Relaxed point defects in InTa3O9 (P21/m)

Each is one defect in a periodic cell, named by the atoms that it adds and removes. Nearby atoms may have rearranged, and its site needn't be the most stable one. Unless it was free, the lattice is the bulk crystal's, which may come from another functional.

W in place of one Ta atom (In8O72Ta23W, charge -3), loosely relaxed in HSE06:
104
Lattice="-0.3054 7.3931 8.2737 0.3054 7.3931 -8.2737 -10.2526 7.3931 -0.0216" pbc="T T T"
O -8.339 14.376 -7.205
O -0.677 7.814 -6.623
O -5.639 10.54 -6.513
Ta -2.317 7.346 -5.784
Ta -7.306 11.132 -5.78
Ta -7.241 14.757 -5.777
O -2.963 9.289 -5.669
Ta -2.254 11.164 -5.741
O -6.569 12.918 -5.395
In -4.844 9.201 -4.625
In -9.962 16.613 -4.582
O -3.843 7.063 -4.415
O -8.678 11.32 -4.393
O -3.696 11.566 -4.361
O -8.546 14.476 -4.291
O -1.431 7.742 -3.964
O -6.252 10.634 -3.942
O -1.277 10.842 -3.917
O -6.119 15.145 -3.904
In -0.037 5.569 -3.694
In -5.103 13.002 -3.638
O -8.503 9.236 -2.884
O -3.417 9.286 -2.886
O -8.226 16.617 -2.82
O -2.319 5.537 -2.623
Ta -7.687 11.057 -2.562
O -6.999 12.928 -2.646
O -1.914 12.975 -2.614
W -7.695 14.87 -2.602
Ta -2.685 7.453 -2.545
Ta -2.646 11.061 -2.519
O -4.424 6.917 -1.826
O -4.307 11.653 -1.785
O -4.24 14.281 -1.784
O -9.407 18.953 -1.805
O -9.28 11.526 -1.673
O -9.19 14.368 -1.709
O -1.604 3.281 -1.084
O -1.575 7.794 -1.105
O -6.719 10.596 -1.055
O -6.656 15.192 -1.1
O -6.83 7.829 -0.962
O -1.625 10.652 -1.036
O -6.806 18.076 -0.937
O -9.692 9.22 -0.163
O -4.578 9.226 -0.225
O -9.687 16.634 -0.221
O -4.547 16.652 -0.178
Ta -5.106 3.703 -0.003
Ta -5.122 7.397 -0.042
Ta -0.006 7.396 0.024
Ta -10.242 11.066 -0.024
Ta -5.152 11.104 -0.01
Ta 0 11.068 0.002
Ta -5.144 14.806 -0.015
Ta -0.018 14.771 0.015
O -0.524 5.56 0.101
O -5.693 5.55 0.187
O -5.696 12.93 0.171
O -0.534 12.913 0.156
O -3.444 6.955 0.932
O -3.439 11.45 0.886
O -3.514 14.337 0.928
O -3.522 4.204 1.013
O -8.617 14.328 0.995
O -8.622 18.905 0.997
O -8.646 11.516 1.056
O -0.961 3.253 1.661
O -0.839 7.909 1.732
O -5.996 15.29 1.735
O -5.856 7.868 1.766
O -0.84 10.586 1.77
O -5.885 10.661 1.773
Ta -2.534 7.335 2.483
Ta -2.561 11.119 2.464
Ta -7.627 11.159 2.538
Ta -7.662 14.718 2.516
O -3.235 9.206 2.574
O -7.956 9.265 2.582
O -8.333 16.599 2.576
O -2.064 12.928 2.765
O -1.749 5.569 2.854
O -6.847 12.964 2.892
In -5.12 9.309 3.629
In -10.227 16.678 3.647
O -3.883 6.973 3.883
O -4.022 11.398 3.852
O -9.007 11.549 3.924
O -9.098 14.366 3.9
O -1.455 7.822 4.318
O -1.563 10.644 4.316
O -6.564 10.768 4.396
O -6.684 15.206 4.355
In -0.326 5.532 4.619
In -5.43 12.91 4.623
O -3.703 9.224 5.358
Ta -2.899 7.467 5.731
Ta -2.941 11.031 5.716
O -7.335 12.969 5.672
Ta -7.987 11.1 5.787
Ta -8.058 14.87 5.765
O -4.677 11.518 6.479
O -9.729 14.25 6.475
O -1.907 7.864 7.22

Zr in place of one In atom (In7O72Ta24Zr, charge +1), loosely relaxed in r2SCAN:
104
Lattice="-0.3054 7.3931 8.2737 0.3054 7.3931 -8.2737 -10.2526 7.3931 -0.0216" pbc="T T T"
O -8.283 14.333 -7.312
O -5.645 10.579 -6.507
O -0.475 7.934 -6.432
Ta -2.211 7.333 -5.779
Ta -7.343 11.144 -5.783
Ta -2.208 11.147 -5.777
Ta -7.33 14.721 -5.789
O -2.88 9.24 -5.672
O -6.6 12.942 -5.384
Zr -9.932 16.634 -4.699
In -4.81 9.242 -4.645
O -3.631 7.01 -4.386
O -8.781 11.482 -4.387
O -3.633 11.471 -4.385
O -8.844 14.473 -4.419
O -1.144 7.853 -3.901
O -1.146 10.622 -3.902
O -6.278 10.711 -3.914
O -6.328 15.203 -3.929
In -5.125 12.924 -3.653
In 0.004 5.529 -3.648
O -8.569 16.632 -2.959
O -8.479 9.241 -2.914
O -3.367 9.24 -2.908
O -7.081 12.953 -2.658
O -1.924 5.555 -2.638
O -1.924 12.924 -2.637
Ta -2.605 7.454 -2.515
Ta -7.721 11.029 -2.531
Ta -2.606 11.028 -2.514
Ta -7.741 14.847 -2.531
O -4.292 6.881 -1.791
O -9.42 11.593 -1.785
O -4.293 11.597 -1.79
O -9.433 14.262 -1.807
O -4.301 14.266 -1.794
O -9.433 19.003 -1.805
O -1.655 3.256 -0.977
O -6.768 7.829 -1.008
O -1.653 7.838 -0.99
O -6.769 10.647 -1.009
O -1.652 10.639 -0.991
O -6.783 15.239 -1.018
O -6.782 18.024 -1.017
O -9.695 9.239 -0.206
O -4.552 9.239 -0.204
O -9.686 16.632 -0.216
O -4.563 16.632 -0.214
Ta -5.114 7.39 -0.009
Ta -0.002 7.392 0.006
Ta -10.241 11.096 -0.032
Ta -5.115 11.087 -0.008
Ta -0.005 11.092 0.004
Ta -5.127 14.783 -0.015
O -5.69 5.541 0.184
O -0.573 5.537 0.22
O -5.692 12.937 0.183
O -0.572 12.942 0.219
O -3.462 4.132 0.973
O -3.47 6.938 0.991
O -8.589 11.538 0.962
O -3.471 11.541 0.99
O -8.593 14.338 0.964
O -3.463 14.346 0.971
O -8.595 18.926 0.965
O -0.78 3.15 1.845
O -5.951 7.91 1.764
O -0.824 7.901 1.782
O -5.952 10.569 1.765
O -0.825 10.578 1.781
O -5.95 15.293 1.766
Ta -2.518 7.33 2.515
Ta -2.519 11.149 2.514
Ta -7.636 11.155 2.486
Ta -7.648 14.731 2.491
O -8.358 9.239 2.568
O -3.18 9.24 2.626
O -8.315 16.633 2.614
O -1.756 5.534 2.903
O -6.904 12.931 2.89
O -1.757 12.946 2.9
In -5.114 9.242 3.641
In -10.254 16.636 3.626
O -3.971 7.003 3.901
O -9.15 11.4 3.855
O -3.972 11.477 3.901
O -9.083 14.39 3.887
O -6.635 10.667 4.345
O -1.466 7.774 4.376
O -1.468 10.706 4.374
O -6.581 15.161 4.36
In -0.299 5.563 4.63
In -5.428 12.956 4.621
O -3.654 9.24 5.38
O -7.385 12.921 5.616
Ta -8.043 11.031 5.745
Ta -8.028 14.85 5.742
Ta -2.908 7.447 5.764
Ta -2.907 11.034 5.764
O -4.606 11.606 6.481
O -9.725 14.279 6.487
O -1.961 7.828 7.298
Ta -10.545 14.781 8.243
Ta -5.431 11.087 8.26

Zr in place of one In atom (In7O72Ta24Zr, charge +1), relaxed in HSE06:
104
Lattice="-0.3054 7.3931 8.2737 0.3054 7.3931 -8.2737 -10.2526 7.3931 -0.0216" pbc="T T T"
O -8.296 14.352 -7.295
O -5.665 10.588 -6.517
O -0.485 7.938 -6.428
Ta -2.211 7.34 -5.767
Ta -7.346 11.139 -5.778
Ta -2.209 11.14 -5.766
Ta -7.329 14.728 -5.786
O -2.894 9.24 -5.65
O -6.617 12.944 -5.388
Zr -9.931 16.634 -4.693
In -4.811 9.241 -4.629
O -3.631 7.006 -4.376
O -8.779 11.49 -4.376
O -3.632 11.473 -4.375
O -8.847 14.484 -4.415
O -1.142 7.86 -3.914
O -1.143 10.618 -3.914
O -6.282 10.709 -3.925
O -6.329 15.205 -3.94
In 0.003 5.536 -3.664
In -5.123 12.923 -3.665
O -8.561 16.633 -2.964
O -8.461 9.24 -2.911
O -3.347 9.239 -2.905
O -1.91 5.554 -2.655
O -1.911 12.925 -2.654
O -7.07 12.955 -2.678
Ta -2.595 7.451 -2.523
Ta -7.72 11.033 -2.536
Ta -2.597 11.03 -2.523
Ta -7.743 14.845 -2.538
O -4.272 6.888 -1.785
O -9.402 11.584 -1.773
O -4.272 11.59 -1.784
O -9.416 14.271 -1.796
O -4.283 14.275 -1.781
O -9.415 18.993 -1.796
O -1.643 3.275 -0.991
O -6.756 7.81 -1.027
O -1.64 7.821 -1.006
O -6.756 10.667 -1.028
O -1.639 10.656 -1.007
O -6.772 15.225 -1.037
O -6.771 18.039 -1.038
O -9.719 9.24 -0.193
O -4.573 9.239 -0.203
O -9.708 16.633 -0.207
O -4.586 16.632 -0.205
Ta -5.112 7.389 -0.012
Ta -0.003 7.393 0.005
Ta -10.24 11.098 -0.031
Ta -5.113 11.087 -0.011
Ta -0.005 11.091 0.004
Ta -5.128 14.783 -0.015
O -5.669 5.541 0.176
O -0.551 5.538 0.216
O -5.67 12.937 0.176
O -0.551 12.941 0.215
O -3.472 4.111 0.993
O -3.481 6.955 1.005
O -8.602 11.52 0.98
O -3.482 11.525 1.005
O -8.606 14.356 0.982
O -3.472 14.369 0.992
O -8.607 18.909 0.982
O -0.79 3.149 1.847
O -5.966 7.901 1.75
O -0.844 7.893 1.772
O -5.966 10.577 1.751
O -0.845 10.587 1.771
O -5.97 15.284 1.756
Ta -2.522 7.335 2.519
Ta -7.634 11.147 2.489
Ta -2.523 11.145 2.52
Ta -7.651 14.735 2.496
O -8.371 9.24 2.588
O -3.196 9.24 2.644
O -8.33 16.633 2.635
O -1.776 5.533 2.897
O -6.922 12.93 2.886
O -1.777 12.947 2.895
In -10.257 16.635 3.639
In -5.114 9.241 3.659
O -3.968 7 3.912
O -9.153 11.39 3.86
O -3.97 11.48 3.913
O -9.083 14.382 3.898
O -6.636 10.665 4.333
O -6.585 15.164 4.349
O -1.468 7.775 4.365
O -1.469 10.705 4.364
In -0.301 5.556 4.613
In -5.428 12.955 4.61
O -3.634 9.24 5.385
O -7.374 12.917 5.596
Ta -8.045 11.03 5.736
Ta -8.027 14.843 5.737
Ta -2.905 7.443 5.761
Ta -2.905 11.038 5.761
O -4.588 11.596 6.494
O -9.709 14.287 6.499
O -1.949 7.809 7.283
Ta -10.545 14.78 8.244
Ta -5.432 11.086 8.26

Zr in place of one In atom (In7O72Ta24Zr, atomic moments summing to 0.9 μB), loosely relaxed in HSE06:
104
Lattice="-0.3054 7.3931 8.2737 0.3054 7.3931 -8.2737 -10.2526 7.3931 -0.0216" pbc="T T T"
Ta -4.822 11.088 -8.278
O -8.293 14.377 -7.335
O -5.668 10.598 -6.502
O -0.48 7.929 -6.434
Ta -2.198 7.338 -5.759
Ta -7.373 11.12 -5.795
Ta -2.184 11.133 -5.778
Ta -7.36 14.733 -5.799
O -2.869 9.228 -5.669
O -6.766 12.933 -5.447
In -4.803 9.238 -4.653
Zr -9.931 16.638 -4.688
O -3.627 7.009 -4.368
O -8.824 11.435 -4.393
O -3.574 11.39 -4.386
O -8.876 14.503 -4.423
O -6.372 15.223 -3.953
O -1.155 7.865 -3.902
O -1.103 10.622 -3.91
O -6.332 10.663 -3.942
In -5.125 12.935 -3.739
In 0.016 5.526 -3.632
O -8.579 16.639 -2.959
O -8.482 9.222 -2.901
O -3.354 9.233 -2.9
O -7.252 12.946 -2.672
O -1.919 12.931 -2.668
O -1.914 5.561 -2.641
Ta -2.593 7.457 -2.509
Ta -7.72 11.03 -2.546
Ta -2.597 11.028 -2.535
Ta -7.749 14.836 -2.544
O -4.272 6.884 -1.775
O -9.441 11.561 -1.788
O -9.459 14.295 -1.803
O -9.41 19.003 -1.802
O -4.213 11.552 -1.701
O -4.214 14.317 -1.7
O -6.757 15.203 -1.054
O -1.657 3.286 -0.971
O -6.747 7.807 -1.029
O -1.656 7.82 -0.982
O -1.612 10.634 -1.036
O -6.746 10.676 -1.039
O -6.767 18.032 -1.035
O -9.715 9.247 -0.194
O -4.587 9.23 -0.165
O -9.706 16.631 -0.209
O -4.6 16.638 -0.169
Ta -5.112 7.381 0.001
Ta -10.226 11.1 -0.039
Ta -5.107 11.088 -0.003
Ta -0.014 11.092 -0.006
Ta -10.243 14.788 -0.025
Ta -5.118 14.775 -0.008
O -5.681 5.539 0.192
O -0.547 5.54 0.229
O -5.682 12.935 0.195
O -0.563 12.945 0.204
O -8.604 18.879 0.941
O -3.475 4.114 0.998
O -3.477 6.958 1.013
O -8.587 11.525 0.972
O -3.489 11.542 1.026
O -8.592 14.345 0.97
O -3.473 14.357 1.013
O -0.766 3.143 1.848
O -5.969 7.876 1.768
O -0.811 7.914 1.778
O -5.959 10.559 1.776
O -0.844 10.607 1.766
O -5.963 15.29 1.781
Ta -2.489 7.351 2.509
Ta -7.628 11.148 2.488
Ta -2.519 11.158 2.529
Ta -7.652 14.726 2.494
O -8.387 9.253 2.574
O -3.169 9.264 2.627
O -8.351 16.604 2.619
O -1.772 5.538 2.899
O -6.903 12.924 2.888
O -1.754 12.952 2.919
In -5.105 9.229 3.637
In -10.255 16.66 3.645
O -3.903 7.108 3.902
O -9.132 11.401 3.862
O -3.97 11.494 3.922
O -9.053 14.347 3.903
O -6.639 10.649 4.336
O -1.417 7.788 4.364
O -1.487 10.714 4.377
O -6.583 15.161 4.354
In -0.295 5.552 4.623
In -5.425 12.967 4.619
O -3.639 9.257 5.389
O -7.363 12.91 5.605
Ta -2.894 7.457 5.747
Ta -8.041 11.024 5.739
Ta -8.026 14.842 5.739
Ta -2.908 11.046 5.776
O -4.594 11.602 6.506
O -9.705 14.276 6.497
O -1.92 7.845 7.259
Ta -10.549 14.783 8.235

Mn in place of one In atom (In7MnO72Ta24, charge +4), loosely relaxed in r2SCAN:
104
Lattice="-0.3054 7.3931 8.2737 0.3054 7.3931 -8.2737 -10.2526 7.3931 -0.0216" pbc="T T T"
O -8.339 14.391 -7.266
O -0.626 7.833 -6.712
O -5.585 10.538 -6.436
Ta -2.248 7.327 -5.924
Ta -7.303 11.114 -5.766
Ta -2.146 11.138 -5.794
O -2.806 9.22 -5.655
Ta -7.473 14.617 -5.671
O -6.584 12.947 -5.338
In -4.733 9.264 -4.614
O -0.357 8.435 -4.497
O -8.728 11.393 -4.375
O -3.545 11.38 -4.354
Mn -9.694 17.139 -4.447
O -3.516 7.078 -4.309
O -8.854 14.184 -4.333
O -6.209 10.744 -3.862
O -0.906 10.782 -3.872
O -6.591 15.369 -3.92
In -0.028 5.317 -3.606
In -5.053 12.791 -3.622
O -8.793 16.743 -3.033
O -8.465 9.226 -2.926
O -3.149 9.195 -2.918
O -1.944 5.606 -2.619
O -7.037 12.942 -2.603
O -1.96 12.923 -2.629
Ta -7.715 10.979 -2.504
Ta -2.533 11.017 -2.455
Ta -7.805 14.696 -2.503
Ta -2.821 7.352 -2.331
O -4.233 11.513 -1.762
O -9.398 11.619 -1.8
O -4.366 14.222 -1.836
O -9.542 14.332 -1.825
O -9.367 18.964 -1.755
O -4.444 6.855 -1.689
O -1.644 3.268 -0.986
O -6.85 7.816 -0.965
O -6.755 10.615 -0.993
O -6.861 15.251 -1.021
O -6.765 17.996 -0.974
O -1.716 7.832 -0.934
O -1.611 10.618 -0.937
O -9.655 9.245 -0.295
O -4.602 9.172 -0.164
O -9.648 16.625 -0.204
O -4.576 16.588 -0.21
Ta -5.236 14.717 -0.059
Ta -0.054 7.434 0.019
Ta -5.09 11 0.005
Ta -10.245 11.101 -0.011
Ta -5.085 18.407 0.027
Ta -10.222 18.491 0.044
O -0.513 12.926 0.132
O -0.54 5.534 0.21
Ta -5.309 7.34 0.176
O -5.721 12.883 0.154
O -5.744 5.493 0.275
O -3.534 14.274 0.919
O -3.424 4.117 0.982
O -3.568 6.946 1.021
O -8.563 11.498 0.957
O -3.477 11.536 1.004
O -8.62 14.326 0.956
O -8.553 18.945 1.006
O -5.95 15.251 1.737
O -0.729 3.17 1.842
O -0.871 7.924 1.79
O -5.96 10.54 1.791
O -0.818 10.604 1.83
O -6.098 7.937 1.868
Ta -7.667 14.768 2.441
Ta -2.573 7.349 2.506
Ta -7.59 11.209 2.48
Ta -2.535 11.168 2.535
O -8.298 16.632 2.604
O -8.671 9.335 2.737
O -3.206 9.269 2.657
O -1.805 5.558 2.889
O -6.89 12.944 2.877
O -1.778 12.995 2.94
In -10.273 16.625 3.604
In -5.16 9.202 3.659
O -4.069 7.027 3.891
O -9.147 11.501 3.875
O -3.994 11.513 3.927
O -9.059 14.414 3.865
O -6.705 10.628 4.331
O -1.508 7.761 4.369
O -1.471 10.735 4.403
O -6.519 15.148 4.358
In -5.407 13.02 4.519
In -0.345 5.671 4.615
O -3.699 9.25 5.389
O -7.303 12.933 5.627
Ta -7.998 14.87 5.716
Ta -2.967 7.441 5.759
Ta -2.958 11.02 5.794
Ta -7.966 11.137 5.815
O -9.71 14.23 6.385
O -4.607 11.609 6.548
O -1.961 7.838 7.231
Ta -10.52 14.811 8.141

Mn in place of one In atom (In7MnO72Ta24, charge +2, atomic moments summing to 2.1 μB), loosely relaxed in r2SCAN:
104
Lattice="-0.3054 7.3931 8.2737 0.3054 7.3931 -8.2737 -10.2526 7.3931 -0.0216" pbc="T T T"
Ta -4.776 11.033 -8.257
O -8.307 14.332 -7.308
O -0.598 7.83 -6.754
O -5.601 10.555 -6.468
Ta -2.176 7.394 -5.885
Ta -7.312 11.146 -5.782
O -2.859 9.254 -5.659
Ta -2.175 11.173 -5.744
Ta -7.504 14.704 -5.697
O -6.616 12.955 -5.383
In -4.783 9.236 -4.664
Mn -9.805 17.195 -4.608
O -8.748 11.393 -4.387
O -3.595 11.456 -4.374
O -8.858 14.244 -4.369
O -3.521 7.065 -4.318
O -0.624 8.347 -4.274
O -6.224 10.716 -3.891
O -6.418 15.201 -3.917
O -1.031 10.802 -3.837
In 0 5.368 -3.584
In -5.139 12.935 -3.65
O -8.616 16.681 -3.018
O -8.433 9.229 -2.923
O -3.243 9.227 -2.92
O -1.935 5.605 -2.617
O -1.97 12.946 -2.626
O -7.098 12.952 -2.631
Ta -7.658 11.026 -2.528
Ta -2.575 11.033 -2.476
Ta -7.841 14.869 -2.545
Ta -2.817 7.374 -2.397
O -9.403 11.557 -1.784
O -4.272 11.566 -1.78
O -9.511 14.227 -1.833
O -4.343 14.26 -1.825
O -9.38 18.949 -1.755
O -4.414 6.861 -1.706
O -1.649 3.261 -0.959
O -6.828 7.806 -0.992
O -1.681 7.82 -0.999
O -6.748 10.622 -0.992
O -1.651 10.62 -0.95
O -6.833 15.237 -1.041
O -6.75 18.01 -0.991
O -9.663 9.21 -0.254
O -4.58 9.192 -0.187
O -9.675 16.578 -0.209
O -4.564 16.606 -0.214
Ta -10.185 11.028 -0.062
Ta -5.196 14.729 -0.05
Ta -0.065 7.33 -0.018
Ta -5.071 11.028 -0.011
Ta -10.224 18.413 -0.008
O -0.544 12.886 0.136
Ta -5.284 7.36 0.155
O -5.702 12.902 0.165
O -5.716 5.509 0.255
O -0.562 5.477 0.251
O -8.609 14.309 0.924
O -3.416 4.119 0.992
O -3.541 6.966 1.006
O -8.568 11.491 0.958
O -3.46 11.552 1.006
O -3.516 14.333 0.971
O -8.58 18.914 0.981
O -5.958 15.268 1.742
O -6.074 7.941 1.836
O -0.851 7.896 1.75
O -5.934 10.54 1.767
O -0.809 10.579 1.832
O -0.689 3.09 2.019
Ta -7.677 14.734 2.431
Ta -2.539 7.383 2.492
Ta -7.592 11.128 2.47
Ta -2.503 11.206 2.537
O -3.185 9.288 2.645
O -8.277 16.623 2.592
O -8.541 9.27 2.688
O -6.917 12.912 2.85
O -1.784 5.574 2.891
O -1.745 13.013 2.944
In -10.232 16.653 3.62
In -5.138 9.182 3.656
O -9.075 14.409 3.84
O -4.025 7.045 3.877
O -9.145 11.465 3.852
O -3.957 11.529 3.922
O -6.624 10.648 4.326
O -6.526 15.114 4.348
O -1.486 7.796 4.351
O -1.451 10.755 4.415
In -5.454 12.95 4.516
In -0.338 5.647 4.634
O -3.678 9.269 5.382
O -7.36 12.898 5.591
Ta -2.94 7.456 5.739
Ta -8.006 14.844 5.699
Ta -8.007 11.033 5.783
Ta -2.931 11.032 5.793
O -9.721 14.21 6.362
O -4.593 11.623 6.532
O -1.932 7.846 7.202
Ta -10.54 14.705 8.16

Mn in place of one In atom (In7MnO72Ta24, atomic moments summing to 3.9 μB), loosely relaxed in r2SCAN:
104
Lattice="-0.3054 7.3931 8.2737 0.3054 7.3931 -8.2737 -10.2526 7.3931 -0.0216" pbc="T T T"
O -8.307 14.356 -7.295
O -0.586 7.842 -6.616
O -5.634 10.576 -6.492
Ta -2.174 11.116 -5.767
Ta -7.331 11.189 -5.777
Ta -2.183 7.347 -5.736
O -2.88 9.235 -5.65
Ta -7.406 14.761 -5.74
O -6.581 12.972 -5.412
Mn -9.786 17.144 -4.681
In -4.809 9.222 -4.646
O -3.71 6.999 -4.37
O -8.774 11.491 -4.386
O -3.59 11.456 -4.377
O -8.743 14.315 -4.374
O -1.216 7.685 -3.908
O -1.073 10.611 -3.895
O -6.251 10.745 -3.916
O -6.336 15.25 -3.933
In -0.033 5.582 -3.656
In -5.129 12.907 -3.669
O -8.564 16.689 -2.992
O -3.354 9.235 -2.905
O -8.472 9.275 -2.912
O -1.958 5.504 -2.607
O -1.925 12.909 -2.636
O -7.05 12.97 -2.639
Ta -7.776 14.9 -2.555
Ta -2.611 7.438 -2.532
Ta -2.568 11.007 -2.52
Ta -7.713 11.078 -2.543
O -4.324 6.864 -1.782
O -9.415 11.606 -1.777
O -4.256 11.572 -1.781
O -4.312 14.233 -1.793
O -9.444 14.269 -1.805
O -9.416 18.986 -1.785
O -1.642 3.224 -0.96
O -6.795 7.837 -0.989
O -1.668 7.811 -0.984
O -6.759 10.637 -1.029
O -1.64 10.61 -0.988
O -6.785 15.223 -1.034
O -6.771 18.025 -1.006
O -9.674 9.224 -0.24
O -4.562 9.215 -0.193
O -9.673 16.606 -0.217
O -4.562 16.608 -0.216
Ta -5.153 7.359 0.005
Ta -0.023 7.362 -0.011
Ta -10.208 11.061 -0.039
Ta -5.101 11.059 -0.036
Ta -5.128 14.743 -0.003
Ta -0.009 14.755 -0.016
Ta -10.242 18.447 -0.008
Ta -5.106 18.445 0
O -5.693 5.513 0.195
O -0.566 5.509 0.221
O -5.708 12.907 0.177
O -0.554 12.906 0.158
O -3.436 4.104 0.986
O -3.495 6.918 0.995
O -8.571 11.533 0.962
O -3.474 11.514 0.988
O -8.607 14.333 0.967
O -3.524 14.328 1.035
O -8.592 18.936 0.967
O -5.968 15.313 1.747
O -6.002 7.916 1.765
O -0.838 7.884 1.771
O -5.956 10.566 1.765
O -0.822 10.554 1.788
O -0.732 3.135 1.877
Ta -2.523 7.31 2.504
Ta -2.525 11.133 2.518
Ta -7.599 11.206 2.491
Ta -7.66 14.771 2.477
O -3.187 9.213 2.622
O -8.311 16.666 2.596
O -8.472 9.311 2.658
O -1.75 5.519 2.906
O -1.775 12.908 2.886
O -6.885 12.973 2.881
In -5.121 9.241 3.628
In -10.242 16.636 3.625
O -3.981 6.974 3.892
O -3.97 11.44 3.903
O -9.097 11.572 3.88
O -9.091 14.458 3.866
O -6.62 10.711 4.341
O -1.475 7.756 4.363
O -1.464 10.681 4.382
O -6.612 15.211 4.352
In -5.419 12.941 4.642
In -0.3 5.657 4.654
O -3.674 9.217 5.371
O -7.366 12.95 5.627
Ta -2.937 7.432 5.748
Ta -8.026 14.885 5.736
Ta -2.896 11.006 5.779
Ta -8.032 11.06 5.763
O -9.729 14.266 6.423
O -4.596 11.572 6.5
O -1.958 7.821 7.246

Mn in place of one In atom (In7MnO72Ta24, charge -2, atomic moments summing to 4 μB), loosely relaxed in r2SCAN:
104
Lattice="-0.3054 7.3931 8.2737 0.3054 7.3931 -8.2737 -10.2526 7.3931 -0.0216" pbc="T T T"
O -8.3 14.335 -7.308
O -0.541 7.884 -6.575
O -5.633 10.573 -6.503
Ta -7.335 11.155 -5.778
Ta -7.387 14.751 -5.758
Ta -2.173 7.356 -5.748
O -2.882 9.246 -5.651
Ta -2.184 11.133 -5.747
O -6.587 12.94 -5.399
In -4.818 9.231 -4.654
Mn -9.948 16.653 -4.496
O -3.657 7.007 -4.374
O -8.775 11.464 -4.397
O -3.66 11.491 -4.374
O -8.762 14.333 -4.365
O -1.178 7.792 -3.905
O -6.284 10.691 -3.92
O -1.176 10.718 -3.901
O -6.297 15.172 -3.917
In -5.136 12.938 -3.663
In 0.001 5.524 -3.623
O -8.464 9.235 -2.921
O -3.371 9.246 -2.904
O -8.45 16.629 -2.889
O -1.94 5.543 -2.623
O -7.047 12.924 -2.627
O -1.949 12.949 -2.624
Ta -2.601 7.454 -2.533
Ta -7.718 11.026 -2.532
Ta -2.614 11.034 -2.529
Ta -7.733 14.845 -2.528
O -4.303 6.892 -1.786
O -9.426 11.604 -1.833
O -4.311 11.597 -1.784
O -9.426 14.277 -1.797
O -4.301 14.275 -1.787
O -9.415 18.979 -1.796
O -1.647 3.243 -1.016
O -6.786 7.84 -0.995
O -1.655 7.846 -0.996
O -6.786 10.633 -0.988
O -1.654 10.641 -1.001
O -6.766 15.217 -1
O -6.76 18.042 -0.999
O -9.662 9.239 -0.262
O -4.551 9.241 -0.184
O -9.676 16.631 -0.222
O -4.543 16.632 -0.207
Ta -5.108 3.694 0.004
Ta -5.136 7.39 -0.006
Ta -0.01 7.393 -0.003
Ta -10.251 11.079 -0.032
Ta -5.134 11.083 -0.002
Ta -0.004 11.084 -0.005
Ta -5.113 14.78 0.003
O -5.692 5.54 0.185
O -0.564 5.542 0.16
O -5.692 12.939 0.187
O -0.561 12.935 0.155
O -3.468 4.143 1.005
O -3.482 6.946 0.989
O -8.606 11.531 0.971
O -3.482 11.545 0.988
O -8.607 14.332 0.967
O -3.474 14.346 1.014
O -8.604 18.927 0.971
O -0.845 3.204 1.714
O -5.971 7.897 1.772
O -0.827 7.904 1.771
O -5.965 10.577 1.772
O -0.83 10.582 1.77
O -5.945 15.294 1.769
Ta -2.518 7.331 2.511
Ta -7.684 11.115 2.515
Ta -2.521 11.156 2.512
Ta -7.648 14.709 2.494
O -8.33 9.236 2.63
O -3.19 9.246 2.61
O -8.284 16.627 2.596
O -1.753 5.55 2.899
O -6.891 12.924 2.875
O -1.747 12.941 2.9
In -5.135 9.224 3.598
In -10.234 16.64 3.616
O -3.973 7 3.886
O -9.063 11.519 3.908
O -3.963 11.504 3.891
O -9.08 14.389 3.877
O -1.487 7.796 4.358
O -6.596 10.678 4.353
O -1.481 10.704 4.361
O -6.589 15.166 4.352
In -0.307 5.537 4.648
In -5.437 12.955 4.606
O -3.687 9.246 5.349
O -7.348 12.939 5.643
Ta -2.918 7.458 5.741
Ta -8.024 11.023 5.744
Ta -2.923 11.029 5.743
Ta -8.03 14.841 5.737
O -9.737 14.259 6.434
O -4.605 11.607 6.49
O -1.952 7.848 7.257
Ta -10.553 14.789 8.234
